Relaxed structures from a DFT study of interstitial P in SiC (P63mc)

They can include metastable forms and reference structures, such as a clean host or a free molecule. Learned potentials proposed many of the starting structures, and made any amorphous part.

A periodic cell (C92PSi92, charge +1), relaxed in r2SCAN:
185
Lattice="1.5389 7.9964 10.0772 10.7724 7.9964 0 -9.2335 10.6619 0" pbc="T T T"
Si 6.156 5.33 0.004
Si -3.1 5.387 0.015
Si 0.003 5.371 0.011
Si 3.098 5.375 0.019
Si -4.627 8.011 0.013
Si -1.539 8.007 0.016
Si 1.546 8.008 0.014
Si 4.639 8.007 0.016
Si 7.788 7.97 0.021
Si -6.171 10.67 0.008
Si -3.088 10.654 0.013
Si -0.001 10.655 0.013
Si 3.085 10.653 0.013
Si 6.17 10.655 0.007
Si -4.617 13.338 0.011
Si -1.566 13.281 0.009
Si 1.541 13.294 0.007
Si 4.639 13.291 0.011
Si -0.069 15.851 0.038
Si 3.142 15.878 0.046
P 1.05 17.936 0.478
C 1.54 2.663 1.877
C 0.004 5.339 1.904
C 3.078 5.341 1.911
C -4.62 7.996 1.9
C -1.536 7.998 1.908
C 1.541 8 1.908
C 4.617 7.995 1.909
C 7.702 7.997 1.918
C -6.165 10.659 1.894
C -3.085 10.657 1.898
C 0.002 10.661 1.904
C 3.083 10.658 1.904
C 6.167 10.659 1.896
C 9.236 10.655 1.869
C -4.622 13.328 1.899
C -1.556 13.309 1.894
C 1.544 13.315 1.89
C 4.63 13.314 1.898
C 7.698 13.332 1.901
C -0.017 15.928 1.94
C -3.077 15.988 1.897
C 3.097 15.956 1.925
C 1.576 18.552 2.064
Si -1.534 4.445 2.527
Si 1.539 4.445 2.531
Si -3.08 7.109 2.526
Si 0.008 7.116 2.54
Si 3.073 7.116 2.543
Si 6.157 7.107 2.524
Si -4.615 9.771 2.529
Si -1.543 9.777 2.524
Si 1.542 9.772 2.531
Si 4.627 9.774 2.524
Si 7.696 9.768 2.529
Si 10.778 9.757 2.5
Si -6.157 12.436 2.528
Si -3.087 12.43 2.531
Si -0.004 12.444 2.514
Si 3.085 12.438 2.519
Si 6.164 12.432 2.529
Si -4.618 15.106 2.532
Si -1.561 15.073 2.549
Si 1.541 15.075 2.55
Si 4.634 15.081 2.546
Si -0.055 17.714 2.609
Si 3.136 17.719 2.591
C 1.538 4.437 4.426
C -4.615 9.775 4.424
C -1.539 9.781 4.414
C 1.541 9.783 4.442
C 4.622 9.779 4.417
C 7.698 9.771 4.424
C -6.157 12.435 4.423
C -3.081 12.439 4.424
C 6.159 12.437 4.423
C 9.239 12.437 4.423
C -0.001 12.471 4.397
C 3.081 12.461 4.407
C -4.621 15.107 4.428
C -1.552 15.104 4.436
C 1.542 15.113 4.438
C 4.626 15.103 4.434
C 7.687 15.101 4.412
C -3.074 17.766 4.415
C 1.539 20.42 4.403
C 0.009 7.115 4.457
C 3.067 7.117 4.462
C -0.02 17.752 4.476
C 3.1 17.754 4.464
Si -1.561 7.997 5.018
Si 4.636 7.998 5.022
Si -3.079 10.665 5.048
Si -0.007 10.707 4.997
Si 3.09 10.697 5.011
Si 6.162 10.665 5.046
Si 9.236 10.654 5.041
Si -4.618 13.326 5.048
Si -1.547 13.336 5.045
Si 1.54 13.343 5.042
Si 4.625 13.334 5.047
Si 7.695 13.326 5.043
Si 3.076 21.313 5.044
Si 0.004 5.323 5.054
Si 1.536 8.017 5.075
Si -6.159 15.985 5.055
Si -3.084 15.996 5.053
Si -0.008 15.982 5.072
Si 3.087 15.985 5.071
Si 6.158 15.997 5.052
Si 1.541 18.644 5.053
Si -1.546 18.658 5.064
Si 4.627 18.657 5.066
C -3.072 10.667 6.939
C 3.096 10.732 6.882
C 6.158 10.669 6.937
C -0.01 10.754 6.855
C -4.611 13.325 6.935
C 7.696 13.329 6.928
C 10.776 13.319 6.946
C -1.545 13.358 6.931
C 1.542 13.356 6.93
C 4.626 13.353 6.934
C -6.154 15.984 6.946
C -3.085 16.006 6.94
C 6.155 16.003 6.939
C 9.188 15.979 6.888
C -4.572 18.651 6.9
C -1.538 18.662 6.946
C 1.543 18.658 6.941
C 4.625 18.661 6.948
C -0.001 21.316 6.928
C 3.078 21.316 6.936
C -0.003 15.999 6.952
C 3.081 16 6.952
C 1.537 8.045 7.139
Si -0.188 9.027 7.433
Si 3.251 9.001 7.464
Si 1.541 11.594 7.537
Si -1.558 11.601 7.561
Si 4.641 11.596 7.563
Si 7.7 11.552 7.565
Si -3.085 14.232 7.568
Si -0.003 14.232 7.574
Si 3.085 14.232 7.575
Si 6.165 14.231 7.57
Si 9.231 14.206 7.562
Si -7.689 16.801 7.619
Si -4.619 16.881 7.572
Si -1.542 16.886 7.577
Si 1.54 16.884 7.577
Si 4.62 16.886 7.579
Si 7.68 16.888 7.585
Si 0.003 19.54 7.571
Si 3.082 19.539 7.574
Si 6.161 19.545 7.576
Si -3.054 19.557 7.576
Si 1.532 22.184 7.572
Si 4.625 22.188 7.573
Si 1.517 8.604 9.102
C 10.551 17.184 9.241
C 3.234 9.078 9.324
C 1.541 11.598 9.443
C 9.243 14.184 9.443
C -1.584 11.648 9.455
C 4.649 11.619 9.46
C -3.097 14.246 9.462
C -0.003 14.236 9.468
C 3.086 14.235 9.469
C 6.172 14.236 9.464
C -4.643 16.891 9.465
C -1.548 16.88 9.47
C 1.54 16.882 9.47
C 4.628 16.879 9.472
C 7.727 16.867 9.477
C -3.085 19.548 9.468
C -0.014 19.516 9.464
C 3.082 19.524 9.466
C 6.169 19.523 9.467
C 1.506 22.115 9.459
C 4.647 22.138 9.463
C -1.539 22.207 9.458
C 3.1 24.548 9.516
Si -0.057 10.804 10.061
Si 3.118 10.77 10.075

A periodic cell (C92PSi92, charge +3), relaxed in r2SCAN:
185
Lattice="1.5389 7.9964 10.0772 10.7724 7.9964 0 -9.2335 10.6619 0" pbc="T T T"
Si -1.546 7.993 0.005
Si 1.536 7.992 0.012
Si 4.619 7.994 0.004
Si -3.081 10.659 -0.001
Si -0.003 10.658 0.012
Si 3.078 10.659 0.013
Si 6.158 10.659 0.004
Si -1.543 13.327 0.008
Si 1.536 13.327 0.011
Si 4.621 13.327 0.011
C 1.537 2.706 1.845
C -6.122 10.641 1.847
C 1.503 18.638 1.845
C -0.005 5.338 1.885
C 3.081 5.338 1.885
C -4.615 7.989 1.886
C -1.543 7.998 1.89
C 1.538 7.997 1.893
C 4.616 8.001 1.888
C 7.686 7.998 1.885
C -3.074 10.661 1.888
C 0.003 10.663 1.893
C 3.079 10.664 1.893
C 6.155 10.663 1.89
C 9.208 10.676 1.862
C -4.594 13.342 1.863
C -1.54 13.325 1.892
C 1.538 13.326 1.894
C 4.619 13.325 1.894
C 7.694 13.326 1.886
C -3.077 15.996 1.887
C -0.005 15.987 1.889
C 3.077 15.964 1.869
Si 10.738 9.793 2.373
Si -6.125 12.458 2.373
Si 3.076 17.732 2.376
Si -1.542 4.451 2.508
Si 1.538 4.471 2.494
Si -3.074 7.102 2.516
Si -0.004 7.115 2.517
Si 3.079 7.116 2.516
Si 6.147 7.11 2.514
Si -4.595 9.758 2.498
Si -1.533 9.773 2.518
Si 1.541 9.774 2.523
Si 4.617 9.775 2.521
Si 7.685 9.772 2.51
Si -3.072 12.434 2.51
Si -0.001 12.437 2.522
Si 3.079 12.438 2.526
Si 6.158 12.438 2.521
Si -4.615 15.115 2.505
Si -1.546 15.1 2.516
Si 1.53 15.098 2.515
Si 4.624 15.097 2.514
Si -0.025 17.758 2.497
P 3.075 19.547 3.85
C 1.538 4.491 4.402
C -0.002 7.119 4.41
C 3.079 7.118 4.409
C -4.576 9.748 4.406
C -1.529 9.775 4.411
C 1.543 9.778 4.414
C 4.624 9.777 4.413
C 7.708 9.766 4.409
C -6.21 12.408 4.421
C -3.097 12.43 4.41
C -0.004 12.445 4.415
C 3.077 12.445 4.418
C 6.157 12.444 4.414
C 9.248 12.427 4.409
C -4.633 15.093 4.407
C -1.552 15.096 4.411
C 1.538 15.122 4.414
C 4.614 15.122 4.414
C 7.705 15.094 4.411
C -0.045 17.745 4.406
C -3.093 17.763 4.41
C 3.075 17.831 4.423
C 1.589 20.404 4.421
Si -0.016 5.363 5.044
Si -1.537 8 5.04
Si 1.539 8.005 5.036
Si 4.613 8.005 5.036
Si -3.044 10.658 5.047
Si 0.008 10.665 5.038
Si 3.081 10.665 5.036
Si 6.153 10.67 5.038
Si -1.541 13.326 5.041
Si 1.539 13.323 5.042
Si 4.615 13.323 5.041
Si 7.693 13.324 5.041
Si -6.143 16.025 5.042
Si -3.08 15.991 5.041
Si -0.023 15.964 5.048
Si 6.176 15.962 5.048
Si -1.577 18.655 5.045
Si 9.181 10.69 5.073
Si -4.569 13.356 5.073
Si 3.077 15.934 5.076
Si 1.375 18.565 5.174
Si 4.776 18.565 5.174
Si 3.075 21.51 5.171
C 1.539 8.001 6.921
C -3.08 10.66 6.929
C -0.001 10.666 6.922
C 3.081 10.668 6.922
C 6.162 10.664 6.921
C -4.625 13.322 6.936
C -1.544 13.326 6.925
C 1.537 13.333 6.926
C 4.619 13.332 6.925
C 7.701 13.329 6.924
C 10.772 13.331 6.926
C -6.157 15.994 6.924
C -3.084 15.99 6.924
C -0.006 15.991 6.93
C 3.076 16 6.939
C 6.157 15.991 6.93
C 9.234 15.995 6.924
C -4.617 18.661 6.922
C -1.542 18.655 6.927
C 0.008 21.319 6.935
C 1.526 18.652 6.978
C 4.624 18.652 6.978
C 3.075 21.335 6.975
Si -0.002 8.89 7.546
Si 3.078 8.891 7.544
Si 1.538 11.553 7.545
Si 4.621 11.553 7.545
Si -3.082 19.55 7.549
Si -1.537 11.55 7.554
Si 7.689 11.559 7.557
Si -3.071 14.22 7.564
Si -0.006 14.21 7.56
Si 3.079 14.203 7.564
Si 6.161 14.211 7.56
Si 9.232 14.224 7.561
Si -7.696 16.89 7.551
Si -4.616 16.887 7.55
Si -1.549 16.878 7.563
Si 1.526 16.854 7.592
Si 4.625 16.854 7.592
Si 7.7 16.877 7.563
Si 3.075 19.546 7.588
Si 6.181 19.55 7.592
Si -0.029 19.551 7.59
Si 1.52 22.235 7.589
Si 4.632 22.231 7.585
C 3.078 8.889 9.441
C -1.547 11.555 9.444
C 1.533 11.558 9.437
C 4.625 11.556 9.437
C -4.618 16.875 9.441
C 10.766 16.888 9.438
C -3.073 19.551 9.44
C -1.53 22.216 9.445
C 3.078 24.872 9.441
C -3.08 14.213 9.452
C -0.004 14.217 9.45
C 3.077 14.216 9.453
C 6.158 14.216 9.45
C 9.235 14.219 9.453
C -1.543 16.881 9.453
C 1.536 16.877 9.466
C 4.614 16.877 9.466
C 7.692 16.882 9.453
C -0.003 19.547 9.464
C 3.076 19.545 9.46
C 6.156 19.547 9.467
C 1.535 22.212 9.465
C 4.617 22.204 9.459
Si 1.527 7.995 10.026
Si -0.01 10.671 10.043
Si 3.078 10.679 10.025
Si -4.608 18.653 10.028
Si -3.067 21.331 10.045
Si -1.539 13.327 10.075
Si 1.534 13.332 10.071
Si 4.62 13.332 10.07
Si 7.696 13.332 10.074
Si -3.079 15.988 10.072
Si 9.23 15.996 10.069
Si 1.536 23.992 10.076
Si 4.616 23.981 10.052

A periodic cell (C92PSi92, atomic moments summing to 0.4 μB), relaxed in r2SCAN:
185
Lattice="1.5389 7.9964 10.0772 10.7724 7.9964 0 -9.2335 10.6619 0" pbc="T T T"
Si 1.549 2.676 0.019
Si 3.079 5.339 0.003
Si 1.537 7.997 0.005
Si 4.618 7.997 0.003
Si -6.138 10.662 0.027
Si 6.16 10.658 0.002
Si -4.617 13.333 0
Si 1.538 13.322 0.004
Si 4.624 13.32 0.008
Si -0.007 15.976 0.025
Si 3.088 15.975 0.03
C -0.002 5.311 1.849
C -1.593 8.021 1.816
C -0.032 10.685 1.842
C 1.539 2.676 1.897
C 3.08 5.341 1.897
C -4.636 8.001 1.883
C 1.518 8.003 1.921
C 4.615 7.998 1.895
C 7.701 8.001 1.879
C -6.155 10.665 1.905
C -3.097 10.67 1.876
C 3.091 10.675 1.862
C 6.156 10.661 1.89
C 9.234 10.662 1.881
C -4.623 13.331 1.886
C -1.555 13.338 1.88
C 1.534 13.329 1.892
C 4.617 13.327 1.895
C 7.694 13.327 1.888
C -3.082 16 1.888
C -0.012 15.989 1.905
C 3.075 15.989 1.908
C 1.54 18.662 1.889
Si -0.095 7.088 2.41
Si 1.523 9.84 2.436
Si -1.536 4.444 2.527
Si 1.541 4.449 2.517
Si -3.108 7.112 2.505
Si 3.083 7.111 2.544
Si 6.167 7.113 2.518
Si -4.625 9.773 2.523
Si -1.562 9.783 2.475
Si 4.615 9.773 2.518
Si 7.699 9.775 2.516
Si 10.772 9.778 2.519
Si -6.158 12.444 2.526
Si -3.086 12.442 2.514
Si 3.076 12.444 2.522
Si 6.155 12.438 2.522
Si -0.019 12.458 2.503
Si -4.612 15.101 2.522
Si -1.551 15.11 2.525
Si 1.531 15.106 2.526
Si 4.607 15.104 2.527
Si 0.004 17.773 2.518
Si 3.075 17.772 2.524
C -0.383 7.048 4.2
C 1.466 10.023 4.275
C 1.558 4.439 4.401
C 3.325 7.001 4.446
C -4.631 9.774 4.417
C -1.563 9.782 4.379
C 4.608 9.767 4.416
C 7.697 9.781 4.412
C -6.158 12.44 4.419
C -3.074 12.426 4.41
C 3.074 12.438 4.418
C 6.147 12.434 4.414
C -0.038 12.524 4.396
C 9.249 12.452 4.423
C -4.567 15.046 4.412
C -1.543 15.124 4.415
C 1.53 15.113 4.416
C 4.575 15.102 4.418
C 7.563 15.095 4.4
C -3.016 17.773 4.413
C 0.02 17.776 4.411
C 3.077 17.775 4.418
C 1.536 20.442 4.414
Si 0.645 8.489 4.72
Si -1.726 7.984 5.023
Si -3.096 10.662 5.036
Si 3.066 10.655 5.034
Si 6.154 10.665 5.039
Si 9.236 10.682 5.036
Si -0.065 10.796 5.033
Si -4.603 13.296 5.042
Si 1.536 13.343 5.036
Si 4.609 13.328 5.04
Si 7.688 13.322 5.034
Si -1.564 13.363 5.038
Si -3.067 15.996 5.04
Si -0.001 16.001 5.037
Si 3.059 15.999 5.04
Si 6.087 15.995 5.046
Si -1.503 18.668 5.035
Si 1.545 18.667 5.038
Si 4.61 18.663 5.042
Si 3.073 21.327 5.037
Si 0.055 5.398 5.052
Si 4.724 8.007 5.065
Si -6.09 15.883 5.065
P 1.941 7.212 5.538
C 3.081 10.65 6.925
C -3.069 10.65 6.924
C 0.004 10.684 6.911
C 6.159 10.663 6.929
C -4.602 13.304 6.93
C -1.541 13.327 6.924
C 1.542 13.328 6.923
C 4.615 13.331 6.928
C 7.691 13.33 6.925
C -3.068 15.988 6.926
C 0.002 15.995 6.923
C 3.076 15.996 6.927
C 6.143 15.995 6.932
C 9.215 15.973 6.911
C -1.521 18.663 6.921
C 1.545 18.661 6.925
C 4.62 18.657 6.931
C 0.001 21.328 6.925
C 3.082 21.324 6.93
C 10.774 13.331 6.956
C -6.101 15.935 6.976
C -4.57 18.657 6.951
C 1.699 7.937 7.18
Si 0.029 8.871 7.478
Si -0.001 14.215 7.548
Si -1.537 16.886 7.545
Si 0.008 19.553 7.548
Si 3.169 8.908 7.643
Si 1.546 11.55 7.553
Si -1.54 11.551 7.563
Si 4.62 11.557 7.555
Si 7.696 11.556 7.554
Si -3.074 14.211 7.561
Si 3.078 14.221 7.558
Si 6.154 14.218 7.559
Si 9.232 14.206 7.565
Si -4.592 16.868 7.581
Si 1.541 16.884 7.552
Si 4.611 16.882 7.565
Si 7.691 16.874 7.565
Si 3.081 19.548 7.555
Si 6.166 19.534 7.558
Si -3.047 19.552 7.569
Si 1.536 22.211 7.56
Si 4.639 22.173 7.583
Si -7.663 16.793 7.657
C 1.546 11.54 9.441
C -0.003 14.215 9.438
C -1.556 16.891 9.428
C 1.537 16.883 9.445
C 10.788 16.871 9.415
C 3.078 19.547 9.447
C 6.167 19.543 9.448
C -0.008 19.553 9.436
C -1.542 22.218 9.449
C 3.116 8.901 9.51
C -1.536 11.545 9.454
C 4.619 11.56 9.453
C -3.076 14.214 9.455
C 3.076 14.219 9.453
C 6.155 14.221 9.454
C 9.237 14.212 9.459
C -4.619 16.884 9.469
C 4.614 16.882 9.459
C 7.699 16.879 9.456
C -3.071 19.554 9.458
C 1.537 22.203 9.458
C 4.623 22.194 9.472
C 3.082 24.833 9.525
Si -0.023 16.004 10.032
Si 1.526 18.667 10.047
Si 0.008 10.649 10.064
Si -1.535 13.325 10.076
Si 1.536 13.315 10.053
Si 7.694 13.332 10.076
Si -3.083 15.994 10.076
Si 9.249 15.992 10.065
Si -7.681 18.649 10.074
Si -1.542 18.663 10.067
Si 4.625 18.665 10.061
Si -0.009 21.326 10.07

A periodic cell (C92PSi92, charge +2, atomic moments summing to 0.5 μB), relaxed in r2SCAN:
185
Lattice="1.5389 7.9964 10.0772 10.7724 7.9964 0 -9.2335 10.6619 0" pbc="T T T"
Si 1.544 2.671 0.021
Si -3.082 5.325 0.003
Si 3.083 5.334 0.013
Si 6.156 5.333 0.008
Si -4.625 7.996 0.006
Si 1.517 8.005 0.025
Si 4.622 7.991 0.012
Si -6.141 10.661 0.029
Si 6.162 10.658 0.006
Si -4.617 13.332 0.008
Si -1.547 13.336 0
Si 1.537 13.33 0.011
Si 4.623 13.324 0.012
Si -0.009 15.983 0.028
Si 3.088 15.979 0.034
Si 1.55 18.652 0.014
C -0.016 5.269 1.846
C -1.619 8.017 1.826
C -0.049 10.71 1.841
C 1.539 2.668 1.903
C 3.081 5.333 1.911
C -4.644 8.003 1.891
C 4.624 7.997 1.908
C 7.705 7.996 1.886
C 9.231 10.645 1.885
C -6.158 10.662 1.907
C -3.097 10.669 1.885
C 3.118 10.701 1.859
C 6.158 10.659 1.895
C -4.624 13.326 1.893
C -1.558 13.345 1.888
C 1.534 13.334 1.9
C 4.621 13.336 1.9
C 7.687 13.323 1.895
C -3.08 15.997 1.899
C -0.007 15.993 1.907
C 3.072 15.992 1.911
C 1.542 18.659 1.897
C 1.49 8.017 2.108
Si -0.219 6.99 2.395
Si 1.536 9.995 2.414
Si -1.562 4.412 2.524
Si 1.543 4.435 2.526
Si -3.135 7.107 2.521
Si 6.183 7.106 2.528
Si -4.629 9.774 2.532
Si -1.571 9.788 2.492
Si 4.628 9.775 2.527
Si 7.696 9.766 2.524
Si 10.772 9.77 2.53
Si -6.157 12.436 2.534
Si -3.086 12.442 2.523
Si 6.149 12.436 2.531
Si -0.026 12.481 2.52
Si 3.086 12.471 2.531
Si -4.602 15.087 2.529
Si -1.544 15.113 2.534
Si 1.533 15.11 2.537
Si 4.603 15.109 2.538
Si 0.008 17.77 2.53
Si 3.077 17.77 2.536
Si 3.149 7.075 2.569
Si 0.97 8.299 4.011
C -0.339 7.04 4.23
C 1.457 10.012 4.278
C 1.556 4.457 4.417
C -4.631 9.773 4.426
C -1.561 9.775 4.396
C 4.611 9.755 4.422
C 7.696 9.773 4.418
C -6.158 12.437 4.428
C -3.072 12.422 4.416
C 3.076 12.437 4.426
C 6.143 12.434 4.425
C 9.229 12.433 4.42
C -0.034 12.495 4.415
C -4.558 15.034 4.418
C -1.534 15.115 4.425
C 1.533 15.107 4.429
C 4.582 15.102 4.43
C 7.592 15.104 4.418
C -2.994 17.763 4.419
C 0.03 17.771 4.422
C 3.079 17.77 4.429
C 1.539 20.439 4.424
C 3.385 6.957 4.488
Si -0.002 5.336 5.038
Si -1.684 8.003 5.027
Si -3.097 10.66 5.04
Si -0.07 10.749 5.03
Si 3.078 10.66 5.039
Si 6.16 10.665 5.049
Si 9.231 10.663 5.046
Si -4.599 13.284 5.05
Si 1.534 13.336 5.048
Si 7.678 13.326 5.044
Si -1.559 13.351 5.047
Si -3.054 15.987 5.05
Si 0.005 15.997 5.05
Si -1.488 18.662 5.045
Si 3.075 21.321 5.048
Si 4.777 8.006 5.089
Si 4.608 13.331 5.055
Si -6.067 15.848 5.081
Si 3.062 15.996 5.053
Si 6.096 15.997 5.059
Si 1.551 18.661 5.051
Si 4.61 18.656 5.054
P 2.008 7.385 5.482
C 3.079 10.646 6.925
C -3.072 10.651 6.928
C 0.007 10.655 6.905
C 6.158 10.664 6.936
C -4.606 13.31 6.936
C -1.541 13.322 6.932
C 1.542 13.323 6.94
C 4.612 13.33 6.946
C 7.694 13.331 6.932
C 10.781 13.34 6.934
C -3.07 15.987 6.933
C 0.003 15.993 6.94
C 3.074 15.994 6.946
C 9.239 15.983 6.907
C -1.521 18.663 6.929
C 1.544 18.66 6.942
C 4.618 18.654 6.948
C 0.002 21.331 6.931
C 3.082 21.327 6.936
C -6.123 15.956 6.967
C 6.145 15.995 6.95
C -4.569 18.657 6.961
C 1.653 7.956 7.089
Si 0.002 8.883 7.533
Si 3.17 8.913 7.635
Si -1.54 11.545 7.562
Si 1.543 11.542 7.553
Si 4.621 11.556 7.566
Si 7.696 11.556 7.565
Si -3.074 14.209 7.569
Si -0.004 14.212 7.557
Si 3.076 14.224 7.575
Si 6.155 14.216 7.571
Si 9.232 14.211 7.565
Si -4.588 16.87 7.59
Si -1.538 16.887 7.554
Si 1.541 16.883 7.568
Si 4.606 16.878 7.582
Si 7.692 16.879 7.567
Si 3.08 19.55 7.564
Si 6.165 19.537 7.564
Si -3.042 19.555 7.583
Si 0.005 19.555 7.558
Si 1.538 22.209 7.564
Si 4.633 22.176 7.589
Si -7.675 16.791 7.655
C 1.542 11.532 9.44
C -0.007 14.213 9.449
C -1.561 16.893 9.438
C 10.787 16.868 9.43
C -0.015 19.56 9.444
C 3.101 8.891 9.497
C -1.534 11.543 9.454
C 4.613 11.557 9.463
C -3.078 14.215 9.462
C 3.072 14.226 9.495
C 6.154 14.218 9.466
C 9.236 14.213 9.458
C -4.621 16.882 9.473
C 1.529 16.887 9.481
C 4.603 16.878 9.502
C 7.697 16.877 9.461
C 6.17 19.546 9.452
C -3.075 19.555 9.467
C 3.078 19.552 9.456
C -1.544 22.219 9.457
C 1.538 22.213 9.46
C 4.622 22.202 9.475
C 3.082 24.852 9.51
Si 1.526 13.301 10.047
Si -0.039 16.001 10.037
Si 1.517 18.685 10.046
Si 0.003 10.65 10.071
Si 9.241 15.987 10.076
Si -1.545 18.665 10.075
Si 4.63 18.678 10.058

A periodic cell (C48PSi48, atomic moments summing to 0.5 μB), relaxed in r2SCAN:
97
Lattice="0 0 10.0772 9.2335 5.3309 0 0 10.6619 0" pbc="T T T"
Si 1.501 2.697 0.022
Si 9.192 5.329 0.022
Si 7.619 13.312 0.028
Si 4.631 7.969 0.072
Si 1.441 7.934 0.159
Si 3.067 10.745 0.168
C 1.508 2.684 1.9
C 4.591 2.668 1.881
C 3.055 5.322 1.881
C 6.14 5.314 1.876
C 9.204 5.325 1.899
C 4.633 7.966 1.942
C 7.683 7.986 1.876
C 9.2 10.648 1.881
C 6.131 10.653 1.882
C 7.641 13.308 1.904
C 1.464 7.953 2.001
C 3.057 10.718 2.008
Si 3.049 1.835 2.545
Si 1.508 4.448 2.528
Si 4.6 4.44 2.516
Si 3.062 7.084 2.522
Si 6.175 7.075 2.515
Si 9.218 7.104 2.527
Si 1.499 9.774 2.535
Si 4.608 9.764 2.524
Si 7.668 9.755 2.517
Si 6.112 12.428 2.532
Si 9.15 12.4 2.543
Si 7.669 15.083 2.526
C 0 1.763 4.421
C 3.059 1.836 4.393
C 1.515 4.443 4.424
C 4.609 4.438 4.414
C 3.078 7.08 4.394
C 6.205 7.056 4.377
C 7.674 9.749 4.414
C 1.514 9.769 4.398
C 4.62 9.752 4.398
C 6.123 12.424 4.426
C 9.157 12.39 4.391
C 7.685 15.077 4.42
Si 4.68 7.936 4.927
Si 1.476 7.952 4.914
Si 3.07 10.712 4.92
Si 4.599 2.666 5.05
Si 3.065 5.316 5.041
Si 6.158 5.304 5.042
Si 7.701 7.975 5.04
Si 6.143 10.648 5.043
Si 9.205 10.644 5.049
Si 1.525 2.665 5.058
Si 7.671 13.305 5.055
Si 9.223 15.975 5.051
C 1.468 7.894 6.734
C 3.123 10.744 6.74
C 4.749 7.9 6.798
Si 3.203 8.81 6.832
C 1.533 2.633 6.944
C 4.61 2.661 6.935
C 3.074 5.311 6.93
C 6.158 5.301 6.93
C 7.702 7.979 6.927
C 6.153 10.642 6.931
C 9.217 10.636 6.935
C 7.695 13.313 6.941
C 9.223 15.977 6.937
Si 1.528 6.198 7.535
Si 4.621 6.188 7.545
Si 6.169 8.866 7.546
Si 4.613 11.539 7.537
Si 0.001 3.53 7.562
Si 3.062 3.533 7.564
Si 7.692 6.202 7.557
Si 0.028 8.87 7.584
Si 1.556 11.484 7.587
Si 7.687 11.541 7.565
Si 6.156 14.195 7.562
P 2.298 9.22 8.521
C 6.111 3.548 9.45
C 4.594 6.227 9.443
C 7.669 6.215 9.449
C 6.121 8.87 9.444
C 1.517 0.923 9.515
C 3.048 3.557 9.456
C 1.516 6.227 9.454
C 9.202 8.89 9.45
C 4.579 11.535 9.454
C 7.66 11.544 9.458
C 9.149 14.187 9.523
C 3.064 8.899 10.005
Si 4.581 2.666 10.072
Si 3.055 5.332 10.072
Si 6.133 5.322 10.07
Si 7.674 7.989 10.069
Si 6.125 10.648 10.071
Si 9.197 10.657 10.073

A periodic cell (C48PSi48, charge +2, atomic moments summing to 0.6 μB), relaxed in r2SCAN:
97
Lattice="0 0 10.0772 9.2335 5.3309 0 0 10.6619 0" pbc="T T T"
Si 1.543 2.696 0.032
Si 7.694 8.025 0.028
Si 0.003 10.662 0.022
C 1.554 7.932 1.811
C 7.68 13.276 1.824
C 1.538 2.675 1.918
C 0.001 5.326 1.881
C 3.077 5.319 1.871
C 6.098 5.351 1.855
C 4.62 7.995 1.887
C 7.695 8.007 1.913
C 3.143 10.683 1.85
C 6.161 10.653 1.874
C 4.618 13.325 1.884
C 0.006 10.617 2.105
Si 7.502 4.338 2.405
Si 1.744 9.654 2.388
Si 3.082 1.787 2.521
Si 4.589 4.432 2.52
Si 1.544 4.465 2.524
Si 0 7.091 2.484
Si 3.101 7.075 2.507
Si 6.153 7.118 2.526
Si 4.646 9.765 2.525
Si 7.69 9.794 2.526
Si 6.135 12.409 2.508
Si 9.229 7.189 2.571
Si 0.015 10.024 4.011
C 1.763 9.53 4.226
C 7.525 14.924 4.268
C 3.059 1.791 4.411
C 4.633 4.436 4.413
C 1.575 4.525 4.412
C 0.003 7.109 4.387
C 3.137 7.058 4.402
C 6.183 7.116 4.418
C 4.615 9.773 4.418
C 7.664 9.843 4.415
C 6.118 12.403 4.402
C 9.218 7.446 4.49
Si 4.621 2.667 5.037
Si 0.001 5.344 5.033
Si 3.126 5.335 5.044
Si 6.165 5.337 5.036
Si 1.603 7.886 5.019
Si 4.624 8.001 5.038
Si 3.067 10.668 5.036
Si 6.124 10.672 5.045
Si 7.649 13.24 5.026
Si 1.623 2.812 5.078
Si 7.614 8.126 5.09
P 0.3 0.71 5.487
C 4.617 2.685 6.921
C 0.001 5.348 6.913
C 3.091 5.349 6.924
C 6.175 5.349 6.928
C 1.541 8.019 6.9
C 4.621 8.016 6.922
C 3.062 10.679 6.935
C 6.15 10.683 6.925
C 7.695 13.349 6.904
C 1.554 2.714 6.968
C 7.676 8.041 6.966
C 9.216 5.456 7.1
Si 6.155 3.568 7.549
Si 1.542 6.226 7.542
Si 4.616 6.243 7.548
Si 0 8.902 7.527
Si 3.085 8.898 7.55
Si 4.625 11.573 7.549
Si 7.697 11.559 7.544
Si 3.101 3.589 7.581
Si 7.634 6.289 7.643
Si 6.138 8.921 7.581
Si 9.232 8.923 7.583
Si 1.603 0.956 7.663
C 6.157 3.566 9.44
C 1.541 6.211 9.423
C 4.612 6.235 9.435
C 0.005 8.904 9.444
C 3.084 8.895 9.441
C 7.701 11.547 9.428
C 4.632 11.567 9.435
C 1.555 0.906 9.54
C 0.003 3.56 9.47
C 3.086 3.562 9.466
C 7.689 6.236 9.529
C 6.155 8.895 9.467
Si 1.551 7.976 10.022
Si 7.688 13.312 10.028
Si 4.622 2.673 10.073
Si 0.003 5.337 10.068
Si 3.08 5.338 10.064
Si 6.123 5.341 10.061
Si 4.618 8.004 10.074
Si 3.121 10.671 10.061
Si 6.161 10.671 10.067
